Relaxed point defects in Al7BN8 (Cm)

Each is one defect in a periodic cell, named by the atoms that it adds and removes. Nearby atoms may have rearranged, and its site needn't be the most stable one. Unless it was free, the lattice is the bulk crystal's, which may come from another functional.

Al in place of one N atom (Al43B6N47, charge +4), relaxed in r2SCAN:
96
Lattice="9.7652 0 0.0056 4.8826 -9.1364 0.0028 -0.0178 0 -10.5572" pbc="T T T"
Al 4.999 -6.081 -10.513
N 12.902 -6.095 -10.532
Al 9.881 -3.056 -10.511
N 8.019 -3.043 -10.535
Al 7.392 -7.665 -9.708
N 5.529 -7.628 -9.661
N 10.363 -7.598 -9.669
Al 12.245 -7.583 -9.679
Al 7.361 -1.554 -9.682
Al 2.509 -1.472 -9.71
N 5.479 -1.538 -9.672
N 10.411 -1.509 -9.658
Al 2.48 -4.644 -9.61
N 10.371 -4.607 -9.628
N 5.489 -4.53 -9.631
Al 7.363 -4.494 -9.606
Al 9.929 -7.616 -7.89
Al 4.926 -7.52 -7.926
Al 4.944 -4.568 -7.862
Al 9.827 -4.569 -7.859
Al 9.808 -1.617 -7.924
Al 5.047 -1.523 -7.893
N 8.002 -7.795 -7.818
N 12.734 -7.404 -7.845
N 3.033 -4.686 -7.803
N 7.917 -4.452 -7.8
N 7.848 -1.732 -7.846
N 3.117 -1.342 -7.82
N 0.15 0 -7.085
Al 8.013 0 -7.136
N 5.552 -6.082 -7.008
Al 7.389 -6.092 -7.013
N 10.573 -6.104 -7.006
B 12.195 -6.074 -7.015
B 7.311 -3.063 -7.017
N 10.431 -3.055 -7.006
Al 2.505 -3.046 -7.017
N 5.692 -3.035 -7.008
B 2.95 -0.001 -7.048
Al 5.926 -0.001 -5.691
N 2.856 0 -5.541
N 12.721 -6.075 -5.404
N 7.839 -3.064 -5.407
N 7.985 -6.065 -5.288
Al 9.852 -6.124 -5.268
Al 4.837 -6.042 -5.314
N 3.102 -3.072 -5.291
Al 9.719 -3.095 -5.311
Al 4.97 -3.013 -5.271
Al 0.052 0 -5.266
N 7.809 0 -5.28
N 10.413 -7.745 -4.452
Al 7.217 -7.504 -4.501
Al 2.335 -1.632 -4.506
N 5.532 -1.393 -4.455
N 5.38 -7.573 -4.379
N 5.452 -4.56 -4.356
Al 7.333 -4.598 -4.375
N 10.335 -4.577 -4.354
Al 2.45 -4.539 -4.378
N 10.262 -1.563 -4.377
Al 12.34 -7.57 -4.319
Al 7.458 -1.568 -4.322
Al 4.087 0.001 -4.112
N 8.154 -7.816 -2.935
N 3.272 -1.318 -2.941
Al 4.993 -7.612 -2.559
Al 9.952 -7.569 -2.558
Al 9.804 -4.602 -2.586
Al 4.921 -4.534 -2.589
Al 5.069 -1.566 -2.562
Al 9.876 -1.525 -2.556
N 12.838 -7.737 -2.503
N 7.883 -4.675 -2.479
N 3 -4.462 -2.481
N 7.957 -1.401 -2.506
N 10.667 -9.135 -1.759
Al 2.563 0 -1.835
N 10.441 -6.076 -1.71
Al 12.281 -6.131 -1.675
N 5.74 -6.033 -1.721
N 5.557 -3.059 -1.712
N 10.624 -3.102 -1.718
Al 7.397 -3.006 -1.678
N 0.718 0 -1.746
B 7.383 0.001 -1.703
B 7.217 -5.703 -1.527
B 2.333 -3.435 -1.529
N 7.855 -6.035 -0.155
N 2.971 -3.103 -0.158
N 3.164 0 -0.083
N 7.906 -0.001 -0.123
Al 9.766 -6.074 -0.002
Al 4.882 -3.063 -0.004
Al 0.048 -0.001 -0.015
Al 5.029 0 -0.027

Al in place of one N atom (Al43B6N47, charge +6), loosely relaxed in r2SCAN:
96
Lattice="9.7652 0 0.0056 4.8826 -9.1364 0.0028 -0.0178 0 -10.5572" pbc="T T T"
N 12.891 -6.053 -10.546
Al 9.84 -3.043 -10.477
N 7.978 -3.013 -10.43
N 5.44 -1.567 -9.813
Al 2.477 -1.47 -9.756
N 5.531 -7.602 -9.677
Al 7.388 -7.645 -9.749
N 10.38 -7.587 -9.687
Al 12.251 -7.526 -9.68
Al 7.301 -1.442 -9.734
N 10.339 -4.596 -9.594
Al 12.218 -4.626 -9.602
N 5.446 -4.504 -9.618
Al 7.323 -4.538 -9.634
N 10.368 -1.473 -9.637
Al 5.02 -1.814 -8.122
Al 4.955 -7.461 -7.972
Al 9.849 -7.331 -8.017
N 12.738 -7.218 -7.856
Al 4.863 -4.657 -7.882
Al 9.778 -1.472 -7.915
N 7.464 -1.196 -7.862
N 8.042 -7.807 -7.845
N 2.99 -4.599 -7.769
N 7.892 -4.559 -7.752
Al 9.834 -4.502 -7.833
N 3.207 -1.355 -7.839
B 7.911 -9.131 -7.089
N 5.014 -9.035 -7.055
Al 12.907 -8.798 -7.036
N 5.55 -6.078 -6.982
N 10.561 -6.032 -6.974
B 12.195 -6.001 -6.989
Al 2.46 -2.979 -6.987
N 10.364 -2.942 -7.016
Al 7.365 -6.236 -6.944
N 5.738 -3.139 -6.942
B 7.243 -3.67 -6.812
Al 6.828 -1.629 -6.194
N 7.837 -9.129 -5.616
N 7.837 -3.124 -5.482
N 12.699 -6.108 -5.387
Al 4.831 -6.133 -5.272
Al 9.766 -3.075 -5.283
N 7.846 -0.112 -5.251
N 7.972 -6.089 -5.245
Al 9.836 -6.114 -5.231
Al 4.871 -3.145 -5.175
N 3.049 -3.033 -5.242
Al 0.065 -0.005 -5.23
N 5.697 -1.565 -4.574
Al 4.537 -0.101 -4.642
Al 2.387 -1.496 -4.492
N 10.303 -7.675 -4.351
N 5.461 -7.625 -4.366
N 10.325 -4.556 -4.36
Al 12.17 -7.653 -4.347
Al 7.315 -7.537 -4.342
Al 7.317 -4.662 -4.275
N 5.441 -4.641 -4.341
Al 12.189 -4.553 -4.341
N 10.288 -1.559 -4.335
Al 7.519 -1.426 -4.008
N 3.442 -0.84 -3.138
Al 4.963 -7.621 -2.573
Al 4.917 -4.573 -2.568
Al 9.789 -4.593 -2.587
Al 5.062 -1.463 -2.564
N 12.819 -7.756 -2.538
Al 9.803 -7.548 -2.539
N 7.893 -7.299 -2.511
N 7.898 -4.628 -2.488
N 2.983 -4.44 -2.477
Al 9.914 -1.536 -2.493
N 8.009 -1.409 -2.314
N 10.674 -9.085 -1.756
Al 7.437 -8.974 -1.821
N 5.516 -3.025 -1.788
N 5.612 -9.135 -1.734
N 5.687 -6.063 -1.741
N 10.433 -6.064 -1.715
Al 12.261 -6.146 -1.696
B 7.319 -6.039 -1.728
N 10.612 -3.109 -1.684
B 12.263 -9.042 -1.648
Al 7.371 -3.057 -1.612
B 2.293 -3.482 -1.501
N 2.935 -3.1 -0.163
N 12.78 -9.055 -0.12
N 7.859 -6.048 -0.109
Al 4.836 -3.091 -0.1
N 3.15 -0.001 -0.084
Al 4.916 -9.099 -0.025
Al 9.884 -9.111 -0.049
Al 5.013 -6.063 -0.006
Al 9.743 -6.046 -0.031

Al in place of one N atom (Al43B6N47, charge -2), loosely relaxed in r2SCAN:
96
Lattice="9.7652 0 0.0056 4.8826 -9.1364 0.0028 -0.0178 0 -10.5572" pbc="T T T"
N 3.104 0 -10.508
Al 4.978 0.001 -10.542
Al 0.001 0.001 -10.413
N 10.383 -7.592 -9.692
Al 12.233 -7.555 -9.692
N 5.502 -7.526 -9.685
Al 7.35 -1.582 -9.696
N 10.385 -1.608 -9.679
N 5.501 -1.543 -9.696
Al 7.379 -7.633 -9.601
Al 2.478 -4.589 -9.642
N 10.365 -4.641 -9.637
N 5.483 -4.494 -9.639
Al 7.362 -4.548 -9.638
Al 2.498 -1.505 -9.603
Al 4.722 -7.345 -7.957
Al 9.603 -1.788 -7.951
Al 10.016 -7.63 -7.862
N 12.631 -7.299 -7.858
Al 9.806 -4.636 -7.86
Al 4.922 -4.5 -7.863
N 7.746 -1.837 -7.861
Al 5.14 -1.506 -7.865
N 8.13 -7.699 -7.832
N 3.02 -4.632 -7.816
N 7.905 -4.506 -7.811
N 3.255 -1.441 -7.834
B 2.801 -0.007 -7.088
Al 5.696 -9.135 -7.038
N 10.608 -9.135 -6.997
Al 7.37 -6.153 -7.004
N 10.572 -6.074 -6.975
N 5.532 -5.966 -7.018
B 12.159 -6.04 -7.019
N 10.416 -3.168 -7.016
N 5.689 -3.062 -6.977
B 7.276 -3.099 -7.02
Al 2.488 -2.986 -7.006
Al 7.695 0 -7.001
N 12.743 -6.08 -5.389
N 7.861 -3.058 -5.393
N 3.149 -0.003 -5.366
Al 4.884 -6.155 -5.299
N 7.976 -6.115 -5.257
Al 9.851 -6.078 -5.252
Al 4.968 -3.058 -5.255
N 3.093 -3.025 -5.259
Al 9.767 -2.981 -5.297
Al 5.024 -0.001 -5.286
N 7.862 0 -5.123
Al 9.704 -0.001 -4.976
Al 7.369 -7.627 -4.372
N 5.476 -4.607 -4.374
Al 7.355 -4.611 -4.389
Al 2.473 -4.529 -4.392
N 10.358 -4.528 -4.372
Al 2.487 -1.513 -4.374
N 10.369 -7.595 -4.331
Al 12.224 -7.599 -4.324
N 5.487 -1.541 -4.333
Al 7.342 -1.539 -4.327
N 5.487 -7.559 -4.205
N 10.371 -1.577 -4.202
Al 9.819 -7.604 -2.575
Al 4.948 -4.557 -2.61
Al 9.83 -4.579 -2.607
Al 4.937 -1.533 -2.577
N 12.794 -7.732 -2.474
Al 4.949 -7.611 -2.47
N 7.913 -7.499 -2.501
N 7.916 -4.701 -2.539
N 3.034 -4.439 -2.542
N 3.03 -1.641 -2.504
Al 9.833 -1.525 -2.467
N 7.913 -1.408 -2.477
B 7.333 -6.089 -1.717
N 10.415 -6.084 -1.729
Al 12.253 -6.07 -1.71
N 5.714 -6.045 -1.728
N 5.533 -3.052 -1.731
Al 7.371 -3.069 -1.712
N 10.597 -3.089 -1.724
B 2.452 -3.049 -1.719
Al 2.479 -0.002 -1.673
N 5.696 0.001 -1.738
B 7.339 -0.001 -1.699
N 0.643 0 -1.622
N 7.871 -6.088 -0.128
N 2.988 -3.05 -0.132
N 7.877 -0.001 -0.101
Al 9.754 -6.107 -0.015
N 12.91 -6.056 -0.001
Al 5.02 -6.021 -0.005
N 8.029 -3.081 -0.004
Al 9.904 -3.114 -0.001
Al 4.872 -3.029 -0.018

Al in place of one N atom (Al43B6N47, charge -4), loosely relaxed in r2SCAN:
96
Lattice="9.7652 0 0.0056 4.8826 -9.1364 0.0028 -0.0178 0 -10.5572" pbc="T T T"
N 12.854 -6.091 -10.531
N 7.972 -3.046 -10.534
Al 5.003 0 -10.468
N 5.481 -7.634 -9.727
Al 7.347 -7.631 -9.749
N 10.353 -7.506 -9.711
N 5.469 -1.628 -9.709
Al 2.466 -1.504 -9.749
N 10.365 -1.501 -9.724
Al 12.227 -7.582 -9.601
Al 2.465 -4.608 -9.629
N 5.474 -4.583 -9.632
N 10.356 -4.552 -9.63
Al 7.348 -4.53 -9.628
Al 7.344 -1.556 -9.604
Al 9.727 -7.501 -7.951
N 7.777 -7.683 -7.922
Al 5.012 -7.564 -7.93
Al 4.954 -4.616 -7.856
Al 9.835 -4.516 -7.854
Al 4.852 -1.625 -7.945
Al 9.895 -1.57 -7.927
N 2.897 -1.448 -7.92
N 12.918 -7.389 -7.839
N 3.058 -4.662 -7.809
N 7.94 -4.476 -7.808
N 8.034 -1.751 -7.843
N 5.608 -9.134 -7.134
N 10.632 -5.973 -7.067
N 5.751 -3.155 -7.067
B 2.372 -0.001 -7.093
N 5.553 -6.1 -6.982
Al 7.379 -6.106 -6.977
B 12.248 -6.074 -7.025
B 7.366 -3.065 -7.029
Al 2.497 -3.029 -6.979
N 10.435 -3.033 -6.98
Al 7.731 -0.002 -6.935
Al 10.422 -9.126 -6.634
N 7.514 -9.135 -5.53
N 12.759 -6.094 -5.417
N 7.88 -3.049 -5.418
Al 9.933 -6.216 -5.312
Al 4.887 -6.078 -5.275
N 8.036 -6.115 -5.255
Al 9.772 -3.059 -5.272
N 3.155 -3.022 -5.257
Al 5.052 -2.923 -5.311
Al 0.411 -0.001 -5.246
N 8.302 -0.005 -5.144
Al 4.599 -0.004 -4.652
Al 12.287 -7.696 -4.389
N 5.494 -4.558 -4.398
Al 7.374 -4.595 -4.394
N 10.377 -4.58 -4.396
Al 2.492 -4.544 -4.395
Al 7.412 -1.45 -4.384
Al 7.405 -7.607 -4.289
N 5.534 -7.517 -4.322
N 10.418 -1.621 -4.318
Al 2.523 -1.53 -4.289
N 10.461 -7.531 -4.139
N 5.586 -1.61 -4.141
Al 4.968 -7.611 -2.581
Al 9.817 -4.603 -2.625
Al 4.937 -4.535 -2.626
Al 9.855 -1.527 -2.576
N 12.831 -7.758 -2.478
Al 9.763 -7.619 -2.479
N 7.902 -4.625 -2.545
N 3.023 -4.515 -2.545
Al 4.879 -1.519 -2.483
N 7.954 -1.383 -2.477
N 7.859 -7.284 -2.41
N 2.974 -1.857 -2.411
Al 2.597 -0.002 -1.881
N 0.709 0.001 -1.761
N 10.404 -6.061 -1.691
Al 12.238 -6.129 -1.711
N 5.664 -6.04 -1.74
B 7.313 -6.022 -1.71
B 2.43 -3.119 -1.711
N 5.521 -3.075 -1.691
N 10.548 -3.098 -1.735
Al 7.354 -3.01 -1.714
B 7.349 -0.002 -1.692
N 5.741 -0.001 -1.645
N 7.85 -6.028 -0.111
N 2.968 -3.109 -0.111
Al 0.006 0 -0.056
N 3.149 0 -0.058
N 7.878 -0.001 -0.073
Al 4.973 -6.085 -0.011
Al 9.742 -6.026 -0.012
Al 4.86 -3.109 -0.012
Al 9.856 -3.05 -0.007

Al in place of one N atom (Al43B6N47, charge +3, atomic moments summing to 0.5 μB), loosely relaxed in r2SCAN:
96
Lattice="9.7652 0 0.0056 4.8826 -9.1364 0.0028 -0.0178 0 -10.5572" pbc="T T T"
N 7.977 -9.113 -10.512
Al 9.845 -9.088 -10.538
Al 5.019 -6.105 -10.507
N 12.912 -6.095 -10.523
Al 9.733 -0.001 -10.499
N 8.115 -2.968 -10.39
Al 2.59 -1.571 -9.777
Al 2.527 -4.612 -9.658
Al 7.364 -4.543 -9.652
N 5.387 -1.533 -9.671
Al 7.205 -1.454 -9.698
Al 7.377 -7.625 -9.602
N 10.35 -7.553 -9.614
Al 12.236 -7.56 -9.639
N 5.491 -4.53 -9.608
N 10.396 -4.543 -9.611
N 5.5 -7.664 -9.549
N 10.37 -1.514 -9.483
Al 9.067 -2.614 -8.424
N 3.049 -1.75 -7.994
N 8.069 -4.375 -7.852
Al 4.923 -1.556 -7.865
Al 4.859 -7.57 -7.813
Al 9.899 -7.631 -7.826
N 12.747 -7.493 -7.777
N 3.011 -4.804 -7.788
Al 10.015 -4.71 -7.809
Al 4.93 -4.598 -7.839
N 7.681 -1.661 -7.809
N 7.98 -7.625 -7.715
Al 1.262 -1.077 -7.644
N 10.405 -2.938 -7.072
N 5.576 -6.089 -6.977
B 12.248 -6.144 -6.953
Al 2.55 -3.203 -6.986
N 5.646 -3.076 -6.964
N 5.5 -0.035 -6.987
Al 7.368 -0.005 -6.966
N 10.632 -6.149 -6.933
Al 7.419 -5.954 -6.946
B 7.183 -2.914 -6.873
B 7.53 -8.695 -6.765
N 7.913 -8.998 -5.36
N 12.773 -6.076 -5.379
N 7.828 -2.978 -5.394
N 3.103 -3.013 -5.265
Al 9.734 -2.978 -5.3
Al 4.899 -9.067 -5.244
Al 9.828 -9.091 -5.234
N 12.821 -9.108 -5.217
Al 4.899 -6.055 -5.243
Al 9.885 -6.065 -5.205
N 8.016 -6.011 -5.22
Al 4.973 -3.026 -5.205
Al 2.496 -4.516 -4.362
N 10.372 -4.48 -4.391
Al 2.507 -1.502 -4.376
N 10.388 -1.47 -4.424
N 5.499 -7.57 -4.341
N 10.383 -7.59 -4.313
Al 12.253 -7.598 -4.324
Al 7.376 -7.479 -4.292
N 5.502 -4.562 -4.326
Al 7.371 -4.532 -4.319
N 5.466 -1.476 -4.329
Al 7.337 -1.455 -4.312
Al 9.842 -4.558 -2.605
Al 4.983 -4.542 -2.551
Al 9.844 -1.459 -2.614
N 12.807 -7.724 -2.494
Al 4.951 -7.612 -2.543
Al 9.847 -7.567 -2.543
N 7.926 -7.443 -2.478
N 7.937 -4.65 -2.473
N 3.058 -4.425 -2.544
N 3.046 -1.614 -2.534
Al 4.964 -1.508 -2.546
N 7.935 -1.37 -2.492
B 2.493 -3.056 -1.8
N 10.616 -3.007 -1.826
N 5.538 -9.131 -1.667
Al 7.378 -9.103 -1.696
N 10.592 -9.101 -1.713
B 12.222 -9.088 -1.708
N 5.721 -6.083 -1.704
B 7.343 -6.078 -1.692
Al 12.285 -6.066 -1.694
N 10.441 -6.04 -1.697
N 5.589 -3.024 -1.685
Al 7.434 -3.004 -1.651
N 2.961 -3.091 -0.22
N 12.738 -9.108 -0.094
N 7.866 -6.073 -0.089
Al 10.07 -3.04 -0.096
Al 9.762 -6.062 0.006
Al 4.867 -3.064 -0.014

Al in place of one N atom (Al43B6N47, charge +1, atomic moments summing to 0.5 μB), loosely relaxed in r2SCAN:
96
Lattice="9.7652 0 0.0056 4.8826 -9.1364 0.0028 -0.0178 0 -10.5572" pbc="T T T"
N 7.983 -9.134 -10.494
Al 9.863 -9.119 -10.54
Al 5.017 -6.122 -10.482
Al 9.742 -6.084 -10.548
N 12.908 -6.121 -10.526
N 8.024 -3.027 -10.524
Al -0.005 -0.002 -10.508
Al 2.574 -1.639 -9.839
Al 2.491 -4.636 -9.655
N 5.431 -1.558 -9.706
Al 7.263 -1.549 -9.727
Al 7.397 -7.616 -9.572
N 10.359 -7.583 -9.632
Al 12.24 -7.592 -9.643
N 10.371 -4.59 -9.624
N 5.478 -4.543 -9.62
Al 7.359 -4.517 -9.631
N 5.509 -7.679 -9.511
N 10.412 -1.513 -9.546
N 3.123 -1.914 -8.096
Al 4.912 -4.61 -7.854
Al 9.827 -4.595 -7.851
Al 9.398 -1.776 -7.932
Al 4.965 -1.593 -7.899
Al 9.917 -7.587 -7.832
N 12.715 -7.507 -7.784
N 3.015 -4.84 -7.804
N 7.908 -4.375 -7.785
N 7.629 -1.704 -7.846
Al 4.866 -7.642 -7.738
N 8.042 -7.5 -7.72
Al 1.686 -0.858 -7.611
N 5.53 -6.083 -6.972
N 10.602 -6.07 -6.973
B 12.212 -6.12 -6.994
Al 2.521 -3.261 -7.004
N 5.652 -3.106 -6.983
B 7.227 -3.07 -6.996
N 10.415 -3.026 -7.01
N 5.473 -0.034 -7.006
Al 7.338 -0.016 -6.975
Al 7.363 -5.954 -6.923
B 7.485 -8.53 -6.702
N 12.751 -6.071 -5.379
N 7.851 -3.002 -5.395
Al 4.933 -9.049 -5.322
N 7.945 -8.95 -5.276
N 3.102 -3.008 -5.278
Al 9.755 -2.997 -5.264
Al 9.819 -9.083 -5.242
N 12.822 -9.113 -5.234
Al 4.876 -6.065 -5.25
Al 9.881 -6.052 -5.229
N 8.003 -6.017 -5.205
Al 4.981 -3.031 -5.239
Al 2.488 -4.518 -4.366
N 10.373 -4.493 -4.354
Al 2.51 -1.479 -4.385
N 5.472 -1.479 -4.35
N 10.391 -1.455 -4.421
N 5.476 -7.557 -4.307
N 10.397 -7.579 -4.328
Al 12.262 -7.604 -4.338
Al 7.356 -7.469 -4.261
N 5.491 -4.566 -4.335
Al 7.368 -4.536 -4.328
Al 7.35 -1.472 -4.347
Al 9.848 -7.576 -2.559
Al 4.961 -4.561 -2.564
Al 9.833 -4.562 -2.576
N 3.039 -4.451 -2.553
Al 4.95 -1.52 -2.571
Al 9.85 -1.472 -2.604
N 12.798 -7.741 -2.494
Al 4.939 -7.62 -2.536
N 7.925 -7.442 -2.454
N 7.924 -4.676 -2.493
N 3.033 -1.619 -2.534
N 7.93 -1.38 -2.52
B 2.464 -3.088 -1.773
N 10.588 -3.02 -1.76
N 5.544 -9.129 -1.671
Al 7.383 -9.104 -1.687
N 10.589 -9.119 -1.73
B 12.228 -9.116 -1.725
N 5.708 -6.091 -1.69
B 7.339 -6.084 -1.673
N 10.432 -6.062 -1.697
Al 12.273 -6.086 -1.692
N 5.559 -3.039 -1.727
Al 7.399 -3.03 -1.705
N 2.985 -3.142 -0.253
N 7.861 -6.077 -0.079
N 7.878 -0.005 -0.101
Al 4.879 -3.085 -0.032
Al 9.919 -3.059 0.002

Al in place of one N atom (Al43B6N47, charge +5, atomic moments summing to 0.4 μB), loosely relaxed in r2SCAN:
96
Lattice="9.7652 0 0.0056 4.8826 -9.1364 0.0028 -0.0178 0 -10.5572" pbc="T T T"
N 12.885 -6.061 -10.548
N 7.971 -3.024 -10.452
Al 9.832 -3.047 -10.48
Al 2.443 -1.471 -9.753
N 5.531 -7.603 -9.684
Al 7.395 -7.647 -9.738
N 10.374 -7.595 -9.662
Al 12.247 -7.538 -9.68
N 5.452 -1.551 -9.724
Al 7.329 -1.466 -9.689
N 10.34 -4.595 -9.598
Al 12.218 -4.629 -9.602
N 5.448 -4.511 -9.626
Al 7.322 -4.538 -9.636
N 10.35 -1.481 -9.644
Al 4.986 -7.448 -7.968
Al 4.914 -1.618 -8.028
Al 9.892 -7.496 -7.935
N 12.755 -7.243 -7.858
Al 4.874 -4.606 -7.884
Al 9.731 -1.492 -7.912
N 7.748 -1.315 -7.868
N 8.009 -7.8 -7.843
N 2.992 -4.608 -7.773
Al 9.831 -4.539 -7.835
N 3.073 -1.348 -7.848
N 7.886 -4.534 -7.748
B 7.82 -9.12 -7.093
N 5.094 -9.023 -7.054
Al 12.971 -8.833 -7.065
Al 7.371 -6.21 -6.951
N 10.559 -6.071 -6.981
N 5.55 -6.044 -6.984
B 12.194 -6.022 -6.992
N 5.728 -3.077 -6.96
Al 2.435 -2.991 -6.993
N 10.356 -2.974 -7.019
B 7.252 -3.598 -6.827
Al 6.759 -1.533 -6.264
N 7.808 -9.122 -5.61
N 7.824 -3.091 -5.467
N 12.699 -6.111 -5.386
Al 4.831 -6.122 -5.275
Al 9.76 -3.08 -5.293
N 7.855 -0.11 -5.276
N 7.974 -6.087 -5.245
Al 9.842 -6.118 -5.234
Al 4.883 -3.129 -5.185
N 3.054 -3.03 -5.248
Al 0.086 0 -5.238
Al 4.551 -0.101 -4.702
N 5.699 -1.566 -4.544
Al 2.39 -1.491 -4.493
Al 12.17 -7.669 -4.358
N 5.459 -7.615 -4.364
Al 2.428 -4.552 -4.351
N 10.326 -4.557 -4.359
N 10.3 -7.675 -4.344
Al 7.318 -7.542 -4.343
Al 7.314 -4.655 -4.286
N 5.436 -4.629 -4.337
N 10.287 -1.562 -4.339
Al 7.552 -1.497 -4.082
N 3.445 -0.835 -3.141
Al 4.96 -7.619 -2.573
Al 4.916 -4.557 -2.557
Al 9.785 -4.599 -2.583
Al 5.081 -1.453 -2.593
N 12.816 -7.758 -2.543
Al 9.799 -7.561 -2.537
N 7.888 -7.3 -2.508
N 7.893 -4.626 -2.496
N 2.981 -4.44 -2.476
Al 9.906 -1.535 -2.498
N 7.999 -1.413 -2.359
Al 7.441 -8.98 -1.818
N 5.506 -3.007 -1.764
N 10.673 -9.089 -1.743
B 12.257 -9.055 -1.655
Al 12.255 -6.151 -1.699
N 5.683 -6.058 -1.742
N 10.425 -6.072 -1.706
B 7.319 -6.041 -1.727
N 10.613 -3.111 -1.686
N 0.727 0.001 -1.739
Al 7.364 -3.049 -1.624
B 2.296 -3.478 -1.496
N 2.939 -3.097 -0.157
N 12.776 -9.073 -0.124
N 7.86 -6.052 -0.108
Al 4.848 -3.062 -0.056
N 3.155 -0.009 -0.079
Al 4.911 -9.106 -0.023
Al 9.898 -9.122 -0.032
Al 5.01 -6.063 -0.006
Al 9.747 -6.062 -0.006

Al in place of one N atom (Al43B6N47, charge -1, atomic moments summing to 0.5 μB), loosely relaxed in r2SCAN:
96
Lattice="9.7652 0 0.0056 4.8826 -9.1364 0.0028 -0.0178 0 -10.5572" pbc="T T T"
Al 5.008 -6.051 -10.534
N 12.896 -6.074 -10.544
Al -0.002 -0.011 -10.471
N 3.099 -0.004 -10.51
Al 4.973 -0.003 -10.543
N 10.375 -7.596 -9.681
Al 12.224 -7.57 -9.692
Al 7.33 -1.586 -9.715
N 10.382 -1.6 -9.716
N 5.488 -1.549 -9.695
N 5.486 -7.58 -9.623
Al 7.382 -7.643 -9.596
Al 2.479 -4.597 -9.645
N 10.365 -4.631 -9.64
N 5.483 -4.51 -9.629
Al 7.364 -4.549 -9.638
Al 2.502 -1.514 -9.613
Al 9.587 -1.794 -8.03
Al 9.987 -7.627 -7.859
Al 4.703 -7.322 -7.914
Al 9.816 -4.614 -7.86
Al 4.926 -4.504 -7.856
N 7.739 -1.811 -7.866
Al 5.126 -1.516 -7.867
N 8.101 -7.708 -7.815
N 12.635 -7.355 -7.842
N 3.018 -4.656 -7.81
N 7.911 -4.492 -7.807
N 3.249 -1.456 -7.829
Al 0.85 -0.02 -7.067
Al 7.38 -6.139 -6.994
N 10.577 -6.069 -6.98
B 12.159 -6.051 -7.005
N 5.537 -5.976 -6.999
N 5.694 -3.064 -6.974
B 7.276 -3.096 -7.02
N 10.412 -3.11 -7.02
Al 2.498 -3.001 -7.004
B 2.822 -0.034 -7.044
N 5.687 0 -6.994
Al 7.604 -0.017 -6.994
N 12.746 -6.082 -5.387
N 7.864 -3.052 -5.394
N 3.149 -0.004 -5.357
Al 4.887 -6.115 -5.276
N 7.985 -6.105 -5.253
Al 9.858 -6.076 -5.25
N 3.099 -3.028 -5.259
Al 9.763 -2.998 -5.293
Al 5.016 0.001 -5.271
Al 4.975 -3.051 -5.247
N 12.757 -9.132 -5.14
Al 14.584 -9.047 -4.979
Al 7.385 -7.613 -4.362
N 5.483 -4.592 -4.358
Al 7.361 -4.605 -4.38
Al 2.48 -4.528 -4.383
N 10.365 -4.524 -4.373
Al 2.502 -1.515 -4.374
N 10.369 -7.594 -4.329
Al 12.219 -7.597 -4.323
N 5.493 -1.534 -4.33
Al 7.347 -1.534 -4.328
N 10.37 -1.526 -4.289
N 5.5 -7.522 -4.207
Al 9.825 -7.602 -2.568
Al 4.953 -4.558 -2.591
Al 9.831 -4.586 -2.607
Al 4.942 -1.536 -2.573
N 12.798 -7.733 -2.48
Al 4.951 -7.598 -2.473
N 7.919 -7.497 -2.497
N 7.919 -4.706 -2.533
N 3.039 -4.443 -2.536
N 3.03 -1.646 -2.51
Al 9.842 -1.517 -2.518
N 7.923 -1.407 -2.489
N 10.597 -3.078 -1.758
N 5.532 -9.133 -1.654
N 5.715 -6.054 -1.704
B 7.337 -6.095 -1.708
N 10.42 -6.083 -1.719
Al 12.258 -6.073 -1.702
B 2.456 -3.052 -1.73
N 5.538 -3.051 -1.723
Al 7.376 -3.069 -1.715
Al 2.487 -0.003 -1.68
N 5.7 0 -1.737
B 7.338 -0.001 -1.71
N 7.865 -6.098 -0.116
N 2.984 -3.059 -0.134
N 7.878 -0.007 -0.102
Al 9.752 -6.107 -0.008
N 8.029 -3.082 -0.003
Al 9.906 -3.115 -0.031
Al 4.868 -3.043 -0.015
